Relaxed structures: amorphous SiO2/HfO2 with an oxide layer of 50% Li and 50% Ra

Each slab has the added oxide between SiO2 below and HfO2 above. Learned potentials melted, quenched and relaxed it. DFT then relaxed only its middle, for up to 12 steps.

A slab (Hf24Li4O102Ra4Si24), relaxed in r2SCAN:
158
Lattice="10.5 0 0 0 10.5 0 0 0 29" pbc="T T F"
O 0.125 0.099 5.309
O 0.422 7.996 5.366
O 2.744 9.601 5.516
O 8.546 9.056 5.612
O 8.246 1.367 5.733
Si 1.164 9.407 5.774
O 7.656 3.997 5.918
O 8.871 6.288 5.876
Si 9.131 0.048 6.016
Si 9.46 7.758 6.096
O 4.395 0.877 6.465
O 6.388 6.367 6.453
O 4.925 8.612 6.53
Si 7.792 2.586 6.723
Si 7.702 5.45 6.652
Si 3.871 9.848 6.7
O 3.899 6.18 7.173
Si 5.206 7.167 7.213
O 3.931 3.467 7.277
O 6.352 2.299 7.376
O 1.158 9.436 7.386
Si 4.771 2.083 7.509
O 9.299 10.493 7.645
O 9.624 7.905 7.732
O 8.867 2.793 7.934
Si 3.706 4.853 8.109
Si 10.282 9.322 8.193
O 7.91 5.144 8.258
O 3.472 9.816 8.288
O 2.251 5.004 8.807
O 5.641 7.363 8.778
O 4.45 1.598 9.022
Si 8.786 3.986 9.045
O 4.895 4.909 9.229
O 10.325 4.363 9.377
O 2.041 2.73 9.783
O 10.239 9.465 9.777
Si 1.351 4.172 9.855
Si 3.213 9.612 9.862
Si 5.405 6.259 9.993
Si 3.374 1.919 10.251
O 2.075 8.521 10.284
O 8.078 3.547 10.379
O 2.648 0.486 10.458
O 4.511 9.306 10.795
O 6.75 6.019 10.877
Si 0.653 8.947 10.987
Li 5.925 1.287 11.122
O 4.244 6.566 11.108
O 4.269 2.418 11.444
O 1.416 4.638 11.43
O 0.122 7.646 11.761
Si 8.371 3.027 11.888
O 7.61 1.669 12.043
Li 1.633 6.441 12.149
O 0.703 10.143 12.082
O 9.94 3.133 12.323
Si 6.999 5.67 12.45
Si 4.513 9.505 12.431
O 5.534 0.133 12.811
Si 0.604 4.166 12.81
O 7.604 4.197 12.764
Si 4.325 6.621 12.76
Li 7.413 0.137 13.007
O 4.958 8.09 13.119
O 5.532 5.575 13.19
O 7.916 6.731 13.168
O 3.063 9.786 13.164
O 0.109 5.543 13.461
O 2.972 6.312 13.493
Si 1.488 10.044 13.491
Hf 9.687 7.466 13.587
Ra 5.433 2.719 13.758
O 1.616 3.425 13.864
O 8.565 9.196 14.012
O 0.849 8.797 14.317
O 1.325 0.876 14.373
O 7.204 0.852 14.892
Si 1.942 2.249 14.986
O 3.48 2.037 15.326
Si 8.174 10.161 15.294
O 9.906 7.061 15.57
Ra 4.87 10.094 15.842
O 9.639 0.063 15.905
Ra 1.986 5.7 16.127
Hf 10.486 8.795 16.331
O 1.237 2.716 16.394
O 7.44 9.229 16.446
Li 10.229 1.499 16.896
Ra 7.721 6.06 16.93
O 1.737 8.399 17.026
O 3.376 4.032 18.011
O 9.428 8.28 18.006
O 4.143 8.356 18.004
O 1.099 0.523 18.089
O 3.65 0.7 18.126
O 6.403 0.837 18.122
O 9.006 3.927 18.055
Hf 2.37 2.333 18.205
O 6.256 4.13 18.183
O 8.909 0.876 18.318
Hf 2.494 9.499 18.549
Hf 7.632 9.56 18.543
Hf 7.534 2.545 18.688
O 6.798 7.649 18.687
O 0.699 5.967 19.035
O 0.846 2.671 19.466
Hf 4.76 4.133 19.522
Hf 10.296 0.695 19.717
Hf 5.043 0.79 19.73
Hf 10.096 4.355 19.657
Hf 10.221 7.596 19.739
Hf 5.102 7.886 19.674
O 0.982 9.222 19.86
O 4.26 6.024 20.035
O 6.217 9.663 20.017
O 3.564 2.436 20.081
O 6.114 2.501 20.104
O 8.89 2.528 20.248
O 8.93 6.016 20.225
O 3.686 9.54 20.228
O 8.945 9.535 20.189
O 4.854 0.759 21.836
O 10.107 0.76 21.848
O 4.854 4.266 21.841
O 10.106 4.263 21.849
O 4.854 7.759 21.838
O 10.107 7.757 21.848
O 2.327 0.759 22.034
O 7.579 0.76 22.038
O 2.325 4.263 22.028
O 7.58 4.261 22.038
O 2.324 7.756 22.034
O 7.578 7.761 22.041
Hf 3.443 2.512 22.316
Hf 8.697 2.51 22.328
Hf 3.445 6.01 22.321
Hf 8.696 6.012 22.332
Hf 3.442 9.508 22.318
Hf 8.694 9.51 22.33
Hf 0.862 0.758 23.429
Hf 6.105 0.759 23.422
Hf 0.862 4.259 23.43
Hf 6.108 4.26 23.426
Hf 0.86 7.757 23.432
Hf 6.104 7.76 23.427
O 2.009 2.512 23.845
O 4.812 2.511 23.79
O 7.253 2.51 23.85
O 10.066 2.51 23.803
O 4.81 6.019 23.799
O 10.064 6.016 23.809
O 4.811 9.511 23.791
O 10.067 9.511 23.801
O 2.008 6.005 23.852
O 7.252 6.008 23.854
O 2.01 9.507 23.851
O 7.253 9.511 23.854

A slab (Hf24Li4O102Ra4Si24), relaxed in r2SCAN:
158
Lattice="10.5 0 0 0 10.5 0 0 0 28" pbc="T T F"
O 7.008 1.477 5.013
O 7.602 4.289 5.046
O 7.91 9.407 5.098
O 3.692 1.853 5.213
O 3.615 4.779 5.314
O 8.846 6.849 5.271
O 2.352 7.379 5.389
O 5.194 10.15 5.417
O 0.074 8.82 5.622
O 2.514 9.981 5.715
Si 6.789 10.482 5.657
Si 7.038 2.917 5.783
Si 9.007 8.393 5.824
Si 7.943 5.652 5.918
Si 3.836 0.393 5.967
Si 3.943 3.288 5.968
Si 2.973 6.073 6.136
Si 1.629 8.667 6.11
O 6.534 6.389 6.231
O 5.534 3.272 6.324
O 8.116 2.613 6.949
O 1.665 5.462 6.887
O 4.109 6.675 7.142
O 2.869 3.189 7.197
O 8.678 5.124 7.282
O 6.96 10.434 7.278
O 8.649 8.45 7.423
O 0.127 3.354 7.501
O 3.984 0.674 7.573
Si 5.672 6.67 7.562
Si 1.584 4.051 7.665
O 1.655 8.47 7.736
Si 9.042 3.619 7.797
Si 7.398 9.168 8.198
O 6.181 8.06 8.258
O 5.913 5.393 8.53
Si 3.724 0.422 9.122
O 1.933 4.339 9.237
Si 1.449 9.145 9.224
O 2.12 0.143 9.283
O 8.603 3.469 9.345
O 4.33 1.772 9.736
O 7.798 9.451 9.718
O 4.458 9.6 9.739
O 10.428 9.276 9.759
Li 8.55 5.519 10.107
Si 5.486 5.593 10.115
O 9.176 1.029 10.235
O 4.485 6.854 10.202
O 2.287 8.206 10.233
O 10.24 5.313 10.405
Si 9.145 9.925 10.511
Si 8.4 2.4 10.565
O 4.935 4.169 10.649
Si 1.143 4.676 10.601
Si 3.869 8.334 10.626
O 6.802 2.212 10.729
Si 5.192 2.553 10.847
O 6.836 5.96 11.013
O 1.165 3.225 11.487
O 1.908 5.642 11.752
O 9.098 2.995 11.888
O 8.966 9.572 12.074
O 4.081 8.641 12.168
O 4.674 2.075 12.258
Si 0.014 3.16 12.636
Si 6.679 6.015 12.683
O 10.272 7.139 12.832
Si 0.87 6.019 12.991
Li 3.584 7.082 12.979
O 5.13 6.081 13.108
O 7.21 4.55 13.181
Ra 5.543 0.007 13.418
O 7.515 7.202 13.413
O 0.149 4.587 13.455
Ra 3.461 3.881 13.638
O 0.341 2.046 13.816
Hf 9.138 8.499 13.77
O 8.152 2.176 14.16
O 1.942 6.476 14.151
Si 7.149 3.435 14.379
O 0.425 9.396 14.427
O 5.694 3.004 14.807
Hf 1.433 0.607 14.908
O 7.911 9.711 14.971
O 2.956 1.835 15.228
O 2.783 9.641 15.315
O 7.991 4.165 15.627
Hf 1.578 7.937 15.581
Hf 9.395 2.497 15.703
Ra 5.731 6.142 15.709
Li 9.345 5.555 15.771
O 9.859 7.439 15.828
O 3.474 7.512 16.383
O 5.252 0.497 16.496
O 0.349 1.096 16.484
O 4.121 4.107 16.606
O 10.368 4.086 16.567
Hf 7.222 10.321 16.663
O 5.945 8.522 16.753
O 8.159 1.566 16.929
Hf 3.921 2.066 16.988
Hf 4.04 9.299 17.087
O 1.186 8.094 17.5
O 2.801 0.385 17.751
O 7.822 6.626 17.766
Hf 9.689 7.821 17.87
O 2.248 2.927 18.125
O 8.037 9.203 18.109
Hf 0.698 4.326 18.331
Ra 7.439 3.829 18.36
O 2.189 5.637 18.431
Hf 0.974 0.9 18.486
Hf 3.831 4.616 18.468
Hf 6.551 7.87 18.627
O 4.883 2.782 18.793
O 5.208 6.095 18.846
O 10.155 6.072 18.889
O 4.963 9.264 18.926
O 10.462 9.739 18.91
O 10.29 2.552 18.956
Li 2.033 7.436 19.1
O 8.722 0.834 20.573
O 3.473 0.851 20.574
O 3.473 4.345 20.567
O 8.722 4.335 20.568
O 8.722 7.837 20.571
O 3.472 7.853 20.57
O 0.752 0.844 20.769
O 6.002 0.842 20.766
O 0.752 4.342 20.769
O 6.001 4.342 20.763
O 0.75 7.847 20.77
O 6.001 7.845 20.765
Hf 4.89 6.094 21.049
Hf 4.886 2.593 21.052
Hf 10.138 2.591 21.055
Hf 10.14 6.091 21.054
Hf 4.885 9.594 21.056
Hf 10.136 9.594 21.058
Hf 2.222 0.847 22.16
Hf 7.471 0.837 22.157
Hf 2.227 4.344 22.155
Hf 7.474 4.337 22.153
Hf 2.224 7.847 22.157
Hf 7.473 7.838 22.156
O 3.52 2.6 22.529
O 8.767 2.586 22.526
O 3.523 6.097 22.521
O 8.771 6.081 22.526
O 3.518 9.598 22.53
O 8.767 9.582 22.531
O 1.077 2.596 22.585
O 6.325 2.59 22.58
O 1.082 6.096 22.58
O 6.329 6.091 22.577
O 1.075 9.599 22.586
O 6.324 9.59 22.584

A slab (Hf24Li4O102Ra4Si24), relaxed in r2SCAN:
158
Lattice="10.5 0 0 0 10.5 0 0 0 29" pbc="T T F"
O 0.666 5.363 5.396
O 9.705 2.914 5.478
O 4.953 0.424 5.837
O 2.442 7.147 5.766
O 10.183 0.298 5.905
O 7.594 1.298 5.916
O 0.193 8.203 6.002
O 2.316 9.972 6.003
Si 10.303 4.247 6.212
O 4.221 5.457 6.244
Si 0.956 6.766 6.219
Si 9.18 1.547 6.255
O 5.508 2.968 6.372
Si 6.073 1.426 6.519
O 6.653 5.391 6.509
O 4.506 8.368 6.464
Si 0.749 9.684 6.468
Si 3.874 9.891 6.539
O 9.153 5.271 6.67
Si 3.725 6.947 6.702
Si 5.353 4.503 6.889
O 0.578 3.699 7.533
Si 7.882 5.614 7.515
O 0.909 6.389 7.819
O 9.308 1.839 7.853
O 6.154 0.969 8.084
O 0.769 9.697 8.101
O 3.804 10.355 8.103
O 7.91 7.113 8.165
O 3.369 6.848 8.298
O 5.13 4.514 8.51
Si 10.492 2.656 8.628
O 7.689 4.542 8.736
O 1.204 1.643 9.006
Li 2.747 2.814 8.953
Si 2.011 6.292 9.004
Si 4.909 0.551 9.053
Si 0.902 0.046 9.526
Si 6.34 4.632 9.619
O 4.301 1.935 9.712
O 2.219 4.794 9.679
Si 7.69 7.188 9.799
O 9.956 3.468 9.886
O 7.293 8.674 10.129
O 9.901 0.188 10.154
O 6.425 6.149 10.225
O 1.587 7.25 10.223
O 5.259 10.126 10.292
O 8.99 6.716 10.607
O 1.979 10.197 10.609
O 6.21 3.465 10.726
Si 4.858 2.618 11.122
Si 6.565 9.65 11.205
Si 2.383 4.458 11.312
O 7.589 0.391 11.423
O 3.827 3.806 11.437
Si 10.097 3.411 11.51
Si 9.22 0.469 11.629
Li 3.543 9.656 11.58
O 1.221 3.469 11.766
Si 1.683 7.257 11.855
O 9.482 2.047 12.028
O 9.42 4.698 12.156
O 2.479 5.818 12.166
Si 9.262 6.33 12.189
O 4.917 1.542 12.282
O 0.243 6.954 12.538
O 5.991 9 12.503
Li 1.114 9.853 12.489
O 2.452 8.415 12.576
O 9.763 10.042 12.777
Ra 5.498 6.47 13.108
O 8.183 6.78 13.228
Si 4.74 1.653 13.975
O 3.557 2.697 14.182
Li 1.825 5.877 14.193
O 6.179 2.256 14.438
O 4.384 0.195 14.573
Ra 7.415 10.254 14.775
O 3.467 5.451 14.931
O 0.893 4.634 15.132
O 4.915 7.807 15.274
O 9.018 3.326 15.449
O 6.48 5.448 15.582
Hf 2.78 3.697 15.705
O 1.206 2.296 15.91
Hf 6.953 3.431 15.987
Si 0.052 3.467 15.96
Ra 9.002 6.589 15.965
Hf 3.788 9.287 16.077
Hf 4.698 6.047 16.418
O 4.868 3.73 16.681
O 8.339 9.082 16.843
O 1.931 9.467 17.03
O 6.939 1.784 17.093
O 5.005 10.098 17.291
O 3.727 7.647 17.426
O 0.169 3.864 17.547
O 2.85 4.745 17.497
O 7.841 4.128 17.765
O 0.555 6.699 17.767
O 3.732 1.822 18.496
O 5.267 5.822 18.509
O 8.059 7.054 18.542
Hf 1.39 8.267 18.597
Ra 0.961 1.308 18.699
Hf 4.321 3.716 18.728
Hf 8.185 9.129 18.716
O 8.839 0.677 18.852
Hf 7.571 2.13 18.917
Hf 1.147 5.111 18.858
Hf 4.647 0.174 19.132
Hf 7.869 5.317 19.305
Hf 4.37 7.393 19.308
O 10.134 8.974 19.39
O 2.482 6.682 19.502
O 6.003 8.89 19.561
O 3.025 9.322 19.629
O 6.268 3.856 19.725
O 6.226 1.055 19.759
O 2.601 3.919 19.757
O 9.715 4.64 19.756
O 0.974 2.536 21.347
O 4.477 2.534 21.342
O 7.976 2.538 21.342
O 0.983 7.787 21.329
O 4.477 7.785 21.34
O 7.976 7.787 21.333
O 0.982 5.062 21.531
O 4.48 5.061 21.532
O 7.98 5.065 21.53
O 0.981 10.316 21.526
O 4.482 10.313 21.539
O 7.979 10.315 21.533
Hf 2.731 3.946 21.826
Hf 6.23 3.948 21.821
Hf 9.729 3.95 21.826
Hf 2.729 9.199 21.818
Hf 6.23 9.199 21.823
Hf 9.73 9.202 21.812
Hf 0.979 1.281 22.927
Hf 4.481 1.284 22.928
Hf 7.98 1.286 22.926
Hf 0.983 6.538 22.915
Hf 4.481 6.532 22.922
Hf 7.981 6.537 22.918
O 2.726 0.136 23.346
O 9.732 0.138 23.343
O 2.729 2.578 23.302
O 6.228 2.579 23.297
O 9.723 2.582 23.304
O 2.732 5.388 23.347
O 6.231 5.386 23.346
O 9.732 5.393 23.345
O 2.724 7.83 23.293
O 6.233 7.827 23.295
O 9.731 7.833 23.283
O 6.232 0.136 23.354

A slab (Hf24Li4O102Ra4Si24), relaxed in r2SCAN:
158
Lattice="10.5 0 0 0 10.5 0 0 0 29" pbc="T T F"
O 6.724 8.22 5.143
O 9.567 7.525 5.164
O 1.742 6.793 5.62
O 4.538 7.1 5.663
Si 8.147 7.855 5.932
Si 0.199 6.823 6.142
Si 5.357 8.448 6.081
O 7.968 3.675 6.312
O 10.166 5.298 6.392
Si 3.17 6.574 6.392
O 4.016 9.436 6.423
O 6.979 1.038 6.605
O 5.403 3.307 6.593
O 3.407 5.007 6.644
O 8.493 9.266 6.714
O 7.877 6.436 6.777
Si 6.842 2.643 6.94
Si 8.683 5.002 6.998
O 6.141 8.973 7.438
Si 7.304 10.127 7.426
O 0.11 7.643 7.544
Si 4.506 4.257 7.559
O 3.148 7.397 7.797
Si 3.329 9.028 7.871
O 1.824 9.548 8.121
O 5.345 5.358 8.473
O 6.963 2.756 8.55
O 3.683 3.305 8.57
O 8.854 4.557 8.571
Si 0.592 8.653 8.708
Li 1.619 1.2 8.809
O 7.638 0.006 8.952
O 9.391 1.949 9.198
O 4.172 9.455 9.187
O 10.077 9.801 9.191
Si 8.315 3.21 9.351
Si 9.009 0.43 9.706
O 3.167 1.301 9.833
O 0.869 7.73 10.008
Si 5.215 5.806 10.061
Si 3.809 3.065 10.222
Si 3.709 10.399 10.383
O 6.836 5.788 10.465
O 4.607 7.145 10.619
O 4.281 4.631 10.689
O 5.222 2.396 10.751
O 9.026 7.279 10.942
O 8.097 3.222 10.951
O 2.525 9.622 11.126
Li 5.549 8.552 11.238
O 8.784 0.658 11.283
O 2.561 3.085 11.36
O 5.025 10.42 11.374
Si 7.698 6.597 11.542
Si 0.049 7.639 11.455
Si 5.336 1.415 12.008
Si 8.266 2.023 12.103
O 0.194 9.177 12.082
O 6.848 7.797 12.327
Si 1.613 9.87 12.43
O 0.544 6.628 12.563
O 1.504 0.978 12.685
O 6.783 1.541 12.661
Si 2.556 2.239 12.751
O 4.089 1.675 13.017
O 7.888 5.774 12.967
Ra 3.076 6.082 13.004
O 9.111 2.524 13.327
O 2.46 9.161 13.639
Li 9.027 4.381 13.788
Si 7.093 7.038 13.823
O 2.255 3.248 13.953
O 5.73 6.685 14.544
O 8.204 7.834 14.667
O 0.384 9.104 15.137
Si 1.957 9.448 15.193
O 1.51 6.561 15.439
Hf 10.105 7.145 15.353
O 9.142 5.271 15.537
O 2.179 0.516 15.586
Ra 9.712 1.079 15.64
Li 5.345 5.368 15.804
Hf 2.634 3.113 15.938
O 3.527 4.857 16.266
O 2.884 8.727 16.338
O 0.903 2.929 16.703
Si 8.331 4.588 16.809
O 6.763 4.877 16.796
O 3.884 1.971 16.919
O 8.813 3.064 17.083
Hf 2.618 6.602 17.138
O 9.752 7.674 17.149
Ra 6.82 8.077 17.163
Hf 3.237 0.155 17.466
O 5.052 9.97 17.933
O 4.436 6.856 18.105
O 8.99 5.218 18.204
O 1.406 5.251 18.156
O 8.813 9.97 18.257
O 1.315 10.418 18.261
Hf 0.032 3.58 18.454
O 1.784 7.689 18.726
Hf 10.483 8.774 18.707
Ra 5.152 3.684 18.751
O 1.725 2.871 19.325
O 3.414 0.914 19.483
O 6.66 1.478 19.45
O 9.912 1.905 19.504
O 6.719 6.988 19.684
Hf 5.249 0.074 19.835
Hf 8.407 0.568 19.856
Hf 1.362 1.079 19.948
Hf 8.349 5.872 20.015
Hf 1.325 6.1 19.977
O 10.046 7.255 19.989
Hf 4.726 7.089 20.087
O 3.363 5.597 20.276
O 10.368 4.654 20.37
O 3.913 8.925 20.355
O 10.389 9.964 20.439
O 7.112 4.412 20.472
O 6.947 9.633 20.475
O 1.661 0.483 22.063
O 5.173 0.484 22.061
O 8.666 0.49 22.061
O 1.669 5.732 22.056
O 5.165 5.735 22.058
O 8.665 5.737 22.055
O 5.166 3.205 22.248
O 1.667 3.203 22.252
O 8.666 3.21 22.256
O 1.664 8.455 22.253
O 5.165 8.457 22.257
O 8.665 8.46 22.252
Hf 3.416 4.321 22.539
Hf 6.915 4.324 22.538
Hf 10.417 4.322 22.538
Hf 3.415 9.569 22.544
Hf 6.915 9.575 22.545
Hf 10.415 9.575 22.544
Hf 1.665 1.736 23.646
Hf 5.167 1.738 23.643
Hf 8.665 1.737 23.647
Hf 1.664 6.983 23.642
Hf 5.164 6.984 23.644
Hf 8.664 6.987 23.64
O 3.418 0.441 24.013
O 6.92 0.443 24.021
O 10.413 0.442 24.021
O 3.416 5.689 24.014
O 6.914 5.692 24.013
O 10.418 5.691 24.01
O 3.416 2.883 24.069
O 6.913 2.886 24.067
O 10.417 2.885 24.07
O 3.412 8.131 24.072
O 6.915 8.133 24.07
O 10.413 8.132 24.069

A slab (Hf24Li4O102Ra4Si24), relaxed in r2SCAN:
158
Lattice="10.5 0 0 0 10.5 0 0 0 29" pbc="T T F"
O 8.241 4.316 5.346
O 5.349 4.508 5.479
O 0.232 5.026 5.466
O 10.277 2.437 5.868
O 2.716 5.594 5.88
O 0.695 7.567 5.936
Si 9.689 3.949 6.052
O 0.072 10.287 6.114
Si 6.854 4.629 6.161
O 8.18 1.117 6.308
Si 1.188 6.043 6.283
O 2.595 9.152 6.295
Si 3.985 4.705 6.405
O 5.634 1.477 6.528
O 3.477 3.138 6.643
Si 0.996 9.025 6.603
Si 9.772 1.103 6.666
O 6.851 6.189 6.671
O 5.046 8.304 7.108
Si 7.044 1.832 7.223
Si 4.295 1.884 7.34
O 6.988 3.467 7.313
Si 3.743 9.258 7.444
Si 5.669 6.847 7.61
O 3.729 0.395 7.658
O 9.613 4.097 7.679
O 4.532 5.652 7.655
O 0.929 5.877 7.894
O 0.747 9.041 8.213
O 9.845 1.242 8.318
O 7.288 1.22 8.719
O 4.702 2.615 8.725
Si 10.188 5.199 8.717
O 3.22 8.6 8.837
Li 5.734 4.444 9.033
O 8.946 6.193 9.002
O 6.398 7.083 9.035
Si 8.744 0.778 9.418
Si 1.716 8.959 9.486
O 8.434 9.724 9.753
O 0.306 4.577 10.045
Si 7.663 6.471 9.969
O 4.338 4.509 10.263
O 1.397 10.332 10.288
Si 4.422 2.944 10.36
O 1.228 7.77 10.436
O 7.119 5.054 10.648
Li 3.632 6.034 10.623
O 9.586 1.288 10.745
O 5.926 2.632 11.037
O 3.22 2.151 11.093
O 8.007 7.567 11.086
Si 8.34 9.173 11.312
Si 0.276 0.304 11.395
O 3.639 7.726 11.491
Si 0.707 4.858 11.596
Si 6.637 3.918 11.823
O 2.002 5.819 11.789
Si 2.112 7.466 11.787
O 9.845 9.552 11.935
O 1.127 3.461 12.221
O 9.948 5.603 12.266
O 7.229 9.778 12.256
Si 2.243 2.305 12.445
O 1.21 1.011 12.516
O 7.92 3.288 12.625
Li 6.39 0.873 12.673
O 5.602 4.443 12.908
O 1.465 8.228 13.05
Ra 5.508 7.47 13.246
O 3.176 2.663 13.69
Si 9.665 5.938 13.853
O 8.474 6.966 14.055
Si 8.294 3.318 14.235
O 5.84 1.43 14.382
O 9.395 4.465 14.515
Hf 4.9 3.281 14.601
O 0.558 6.355 14.569
Si 1.525 7.674 14.587
O 3.011 7.193 14.899
O 8.638 1.942 14.968
Ra 8.769 9.749 14.971
O 6.996 3.797 15.145
O 3.413 10.23 15.097
O 4.654 5.104 15.333
O 6.175 8.899 15.292
O 0.894 8.702 15.673
Hf 5.129 0.006 15.759
Ra 7.099 6.335 16.299
Li 2.112 10.14 16.257
O 5.086 2.475 16.632
Hf 3.385 6.063 16.559
Hf 7.255 2.348 16.69
O 7.008 0.432 17.09
O 1.674 6.561 17.501
O 9.906 9.981 17.538
O 8.951 2.953 17.625
O 3.371 4.35 17.605
O 4.707 7.051 17.566
O 9.4 7.051 17.607
Hf 0.585 8.226 17.69
O 4.598 10.276 17.811
Ra 0.919 3.759 18.176
O 1.995 9.49 18.395
O 6.616 3.346 18.486
Hf 4.526 3.125 18.631
O 2.832 1.899 18.787
O 6.936 6.354 19.009
Hf 6.304 10.313 18.986
Hf 3.306 0.078 19.33
O 7.749 8.947 19.259
Hf 5.099 6.777 19.431
Hf 8.746 6.944 19.447
Hf 9.36 10.357 19.359
O 7.717 1.137 19.528
Hf 8.364 3.091 19.511
O 9.507 4.987 19.795
O 10.249 8.459 19.832
O 5.073 1.317 19.874
O 10.128 1.694 19.893
O 4.769 4.879 19.891
O 4.962 8.773 19.919
O 3.597 10.29 21.549
O 3.6 3.296 21.55
O 8.849 3.29 21.551
O 3.598 6.791 21.55
O 8.848 6.794 21.55
O 8.848 10.292 21.551
O 0.879 3.291 21.747
O 6.127 3.291 21.748
O 0.877 6.787 21.747
O 6.127 6.793 21.746
O 0.875 10.29 21.747
O 6.128 10.292 21.747
Hf 5.016 1.541 22.031
Hf 10.264 1.541 22.033
Hf 5.013 5.042 22.034
Hf 10.264 5.039 22.034
Hf 5.013 8.543 22.032
Hf 10.263 8.538 22.033
Hf 2.351 3.29 23.137
Hf 7.601 3.291 23.137
Hf 2.351 6.788 23.137
Hf 7.599 6.792 23.136
Hf 2.35 10.289 23.134
Hf 7.602 10.291 23.138
O 3.648 1.543 23.502
O 8.898 1.544 23.508
O 3.647 5.044 23.509
O 8.895 5.042 23.505
O 3.648 8.541 23.507
O 8.899 8.541 23.509
O 1.206 1.541 23.56
O 6.455 1.541 23.562
O 1.204 5.039 23.563
O 6.454 5.043 23.561
O 1.207 8.539 23.557
O 6.456 8.544 23.56

A slab (Hf24Li4O102Ra4Si24), relaxed in r2SCAN:
158
Lattice="10.5 0 0 0 10.5 0 0 0 29" pbc="T T F"
O 6.974 1.133 5.293
O 1.548 0.157 5.518
O 4.211 0.313 5.474
O 9.504 0.503 5.484
O 8.792 3.213 5.483
Si 8.408 1.641 5.882
O 10.424 8.464 6.011
Si 5.689 0.572 6.144
O 9.564 5.928 6.131
Si 2.854 0.858 6.19
Si 0.152 10.073 6.177
O 3.076 2.492 6.265
Si 8.686 4.574 6.428
O 7.142 5.053 6.41
O 6.045 9.573 6.638
Si 9.586 7.378 6.909
O 4.683 4.481 7.027
O 8.088 7.968 7.008
O 5.433 1.809 7.181
Si 4.251 2.934 7.326
O 8.391 1.663 7.517
Si 5.97 5.375 7.474
O 5.741 6.997 7.553
Si 6.633 8.383 7.551
O 2.651 0.529 7.8
O 0.215 10.229 7.813
O 0.504 2.255 7.855
O 9.149 4.119 7.922
Si 9.465 2.589 8.319
Si 1.196 0.878 8.434
O 10.138 7.206 8.442
O 3.826 2.789 8.866
O 6.43 4.784 8.91
Li 3.817 8.009 8.989
O 6.766 9.087 8.993
O 2.419 9.06 9.543
Li 7.944 4.554 9.719
O 1.121 1.027 10.034
O 9.467 2.555 9.959
Si 9.865 7.21 10.047
Si 4.285 3.09 10.37
O 8.819 8.38 10.424
Si 7.291 8.874 10.487
O 4.163 4.672 10.622
O 5.795 2.564 10.691
O 9.161 5.861 10.704
O 3.344 7.063 10.715
Si 2.14 8.216 10.818
O 0.73 7.378 10.851
Si 0.052 1.8 10.958
O 6.241 7.9 11.227
O 7.29 10.252 11.299
O 3.353 2.346 11.463
Si 3.745 5.823 11.643
O 7.554 4.251 11.716
O 9.721 0.712 11.784
O 0.873 2.739 12.016
Si 6.508 3.036 12.05
Si 8.579 5.432 12.21
O 2.299 8.785 12.32
Si 8.245 0.458 12.371
O 7.496 1.865 12.646
Si 2.339 2.249 12.709
O 5.013 6.159 12.673
Si 6.187 7.297 12.735
O 2.725 5.341 12.77
Li 0.925 4.679 12.87
O 7.66 6.605 12.915
O 2.233 0.724 13.165
O 5.516 3.423 13.233
O 9.624 4.987 13.306
Si 2.068 9.691 13.616
O 8.475 10.121 13.732
O 5.914 8.354 13.898
O 2.628 3.132 14.021
O 0.552 9.51 14.173
Hf 4.118 4.614 14.302
O 3.079 9.253 14.792
Si 9.775 10.331 14.773
Ra 7.745 3.178 15.02
O 9.911 1.379 15.089
O 5.933 5.418 15.252
Hf 4.994 9.179 15.512
O 3.28 5.637 15.746
Ra 8.363 6.905 15.776
O 4.957 0.568 16.081
O 9.389 9.449 16.09
O 4.597 3.471 16.281
O 6.741 9.08 16.628
Ra 1.183 3.05 16.672
O 4.538 7.786 16.921
Hf 4.946 5.548 16.986
O 9.135 3.815 17.078
Ra 1.805 8.253 17.292
O 7.059 1.672 17.371
Hf 8.094 10.442 17.362
Hf 4.918 1.98 17.488
O 10.137 6.826 17.742
O 3.017 1.531 17.933
O 6.582 6.578 17.963
O 9.734 0.943 18.061
Hf 8.124 3.115 18.549
O 6.293 4.067 18.478
O 3.717 5.205 18.608
Hf 5.802 8.484 18.561
O 4.322 9.737 18.86
O 7.381 9.747 19.03
O 0.943 4.537 19.209
O 1.383 9.91 19.371
Hf 10.066 6.097 19.48
Hf 3.103 0.595 19.673
O 8.55 4.7 19.7
Hf 6.795 5.737 19.789
Hf 10.376 0.567 19.867
O 4.837 1.769 19.911
Hf 2.524 5.195 20.047
Li 6.647 0.677 20.111
O 8.486 1.846 20.123
O 1.344 1.869 20.135
O 1.431 6.922 20.086
O 8.308 7.142 20.097
O 5.219 7.222 20.068
O 3.134 3.744 21.7
O 6.646 3.742 21.702
O 10.142 3.744 21.703
O 3.138 8.992 21.694
O 6.646 8.992 21.696
O 10.141 8.993 21.695
O 3.136 1.215 21.894
O 6.642 1.215 21.892
O 10.139 1.216 21.897
O 3.14 6.464 21.895
O 6.638 6.463 21.891
O 10.138 6.463 21.895
Hf 1.388 2.331 22.186
Hf 4.889 2.329 22.178
Hf 8.391 2.333 22.184
Hf 1.388 7.578 22.177
Hf 4.89 7.579 22.179
Hf 8.389 7.58 22.177
Hf 3.137 4.993 23.286
Hf 6.639 4.995 23.285
Hf 10.138 4.993 23.288
Hf 3.138 10.24 23.281
Hf 6.641 10.244 23.281
Hf 10.139 10.241 23.282
O 4.89 8.947 23.65
O 1.388 0.886 23.712
O 4.89 0.888 23.704
O 8.388 0.89 23.711
O 1.391 3.697 23.662
O 4.886 3.698 23.65
O 8.394 3.698 23.661
O 1.387 6.14 23.709
O 4.89 6.14 23.712
O 8.385 6.142 23.709
O 1.391 8.944 23.651
O 8.392 8.947 23.652
